Relaxed crystal structures

Ni4SiP (Pnma), relaxed in r2SCAN:
{"group": "Pnma", "cell": {"a": 5.881, "b": 3.297, "c": 13.607}, "sites": [["Ni", "4c", 0.0093, 0.25, 0.0713], ["Ni", "4c", 0.0694, 0.25, 0.7849], ["Ni", "4c", 0.1073, 0.25, 0.3399], ["Ni", "4c", 0.1442, 0.25, 0.5561], ["Si", "4c", 0.2553, 0.25, 0.9405], ["P", "4c", 0.2452, 0.25, 0.1903]]}

Pd4SiSb (Pnma), relaxed in r2SCAN:
{"group": "Pnma", "cell": {"a": 6.391, "b": 3.844, "c": 15.718}, "sites": [["Pd", "4c", -0.016, 0.25, 0.0687], ["Pd", "4c", 0.0813, 0.25, 0.7888], ["Pd", "4c", 0.0811, 0.25, 0.3314], ["Pd", "4c", 0.2063, 0.25, 0.6039], ["Sb", "4c", 0.2994, 0.25, 0.947], ["Si", "4c", 0.2053, 0.25, 0.1934]]}

Pd4GeAs (Pnma), relaxed in r2SCAN:
{"group": "Pnma", "cell": {"a": 6.619, "b": 3.553, "c": 15.661}, "sites": [["Pd", "4c", 0.0133, 0.25, 0.0708], ["Pd", "4c", 0.0697, 0.25, 0.788], ["Pd", "4c", 0.1038, 0.25, 0.3415], ["Pd", "4c", 0.1371, 0.25, 0.5495], ["Ge", "4c", 0.2552, 0.25, 0.9409], ["As", "4c", 0.2415, 0.25, 0.1924]]}

Pd4SiSb (Pnma), relaxed in r2SCANh:
{"group": "Pnma", "cell": {"a": 6.366, "b": 3.846, "c": 15.593}, "sites": [["Pd", "4c", -0.0181, 0.25, 0.0688], ["Pd", "4c", 0.0849, 0.25, 0.7884], ["Pd", "4c", 0.0794, 0.25, 0.332], ["Pd", "4c", 0.2075, 0.25, 0.604], ["Sb", "4c", 0.3007, 0.25, 0.9479], ["Si", "4c", 0.2038, 0.25, 0.1935]]}
